Relaxed surfaces of Sc2O3 (Amm2)

Miller indices refer to the conventional cell with roughly a = 3.3 Å, b = 4.0 Å, c = 10.1 Å. A slab's termination, or an adsorbate's site, needn't be the most stable one. Unless it was free, the lattice is the bulk crystal's, which may come from another functional.

A (100) slab (30 O and 20 Sc atoms), relaxed in r2SCAN with the first 24 atoms held:
50
Lattice="4.0324 0 0 0 10.2717 0 0 0 31.5143" pbc="T T F"
O 0 2.345 12.434
Sc 2.016 3.02 12.434
O 2.016 7.481 12.434
Sc 0 8.156 12.434
Sc 0 1.145 14.096
O 2.016 1.608 14.096
O 2.016 4.31 14.096
Sc 2.016 6.281 14.096
O 0 6.744 14.096
O 0 9.446 14.096
O 0 2.345 15.757
Sc 2.016 3.02 15.757
O 2.016 7.481 15.757
Sc 0 8.156 15.757
Sc 0 1.145 17.419
O 2.016 1.608 17.419
O 2.016 4.31 17.419
Sc 2.016 6.281 17.419
O 0 6.744 17.419
O 0 9.446 17.419
O 0 2.345 19.08
Sc 2.016 3.02 19.08
O 2.016 7.481 19.08
Sc 0 8.156 19.08
O 2.016 2.362 7.296
Sc 0 1.812 7.467
O 0 0.255 8.563
O 0 2.953 9.087
O 2.016 7.945 9.081
Sc 2.016 3.292 9.29
Sc 0 8.615 9.309
Sc 0 1.218 10.543
O 2.016 1.794 10.603
Sc 2.016 6.545 10.608
O 0 6.965 10.643
O 2.016 4.538 10.826
O 0 9.621 11.06
O 2.016 4.485 20.454
O 0 9.674 20.688
Sc 0 1.409 20.907
O 2.016 1.829 20.871
O 0 6.93 20.911
Sc 2.016 6.354 20.972
Sc 2.016 3.479 22.205
Sc 0 8.427 22.224
O 0 2.81 22.433
O 2.016 8.089 22.428
O 2.016 5.391 22.951
Sc 2.016 6.948 24.047
O 0 7.498 24.218

A (100) slab (15 O and 10 Sc atoms), relaxed in r2SCAN with the first 10 atoms held:
25
Lattice="4.0324 0 0 2.0162 5.1358 0 0 0 29.8528" pbc="T T F"
O 4.032 2.345 12.434
Sc 2.016 3.02 12.434
Sc 4.032 1.145 14.096
O 2.016 1.608 14.096
O 2.016 4.31 14.096
O 4.032 2.345 15.757
Sc 2.016 3.02 15.757
Sc 4.032 1.145 17.419
O 2.016 1.608 17.419
O 2.016 4.31 17.419
O 2.016 2.475 7.333
Sc 4.032 1.98 7.532
O 4.032 0.392 8.612
O 4.032 3.079 9.155
Sc 2.016 3.613 9.283
Sc 4.032 1.32 10.532
O 2.016 1.905 10.641
O 2.016 4.568 11.16
Sc 2.016 3.038 18.937
O 4.032 2.346 19.138
O 2.016 4.379 20.704
Sc 4.032 1.23 20.839
O 2.016 1.639 20.846
Sc 2.016 3.088 22.157
O 4.032 2.588 22.435

A (011) slab (12 O and 8 Sc atoms), relaxed in r2SCAN with the first 10 atoms held:
20
Lattice="3.3229 0 0 0 5.5174 0 0 0 28.3065" pbc="T T F"
O 0 0.713 11.204
Sc 1.661 4.917 11.719
O 0 3.716 12.191
Sc 0 1.881 12.911
O 1.661 0.764 13.349
O 0 2.187 14.957
Sc 1.661 0.873 15.473
O 0 5.189 15.944
Sc 0 3.354 16.665
O 1.661 2.238 17.103
O 0 4.618 7.52
Sc 1.661 3.49 8.02
O 0 2.169 8.391
Sc 0 0.36 9.103
O 1.661 4.761 9.64
O 0 3.69 18.707
Sc 1.661 2.404 19.26
O 0 1.225 19.812
Sc 0 4.826 20.309
O 1.661 3.91 20.826

A (010) slab (18 O and 12 Sc atoms), relaxed in r2SCAN:
30
Lattice="3.3229 0 0 0 10.2717 0 0 0 24.981" pbc="T T F"
O 0 0.788 7.257
O 0 3.398 7.446
Sc 1.661 2.177 7.482
O 1.661 8.074 7.468
Sc 0 9.128 7.586
O 1.661 2.752 9.449
Sc 0 3.984 9.396
O 0 5.973 9.425
Sc 1.661 7.258 9.433
O 0 8.694 9.519
O 0 3.519 11.439
O 0 0.816 11.492
Sc 1.661 2.104 11.473
O 1.661 7.916 11.499
Sc 0 9.116 11.539
Sc 0 3.98 13.442
O 1.661 2.78 13.482
O 0 5.952 13.489
Sc 1.661 7.24 13.508
O 0 8.655 13.542
Sc 1.661 2.123 15.548
O 0 3.558 15.462
O 1.661 7.888 15.532
O 0 0.837 15.556
Sc 0 9.12 15.585
Sc 0 3.992 17.395
O 1.661 2.939 17.513
Sc 1.661 7.313 17.499
O 0 8.534 17.535
O 0 5.924 17.724
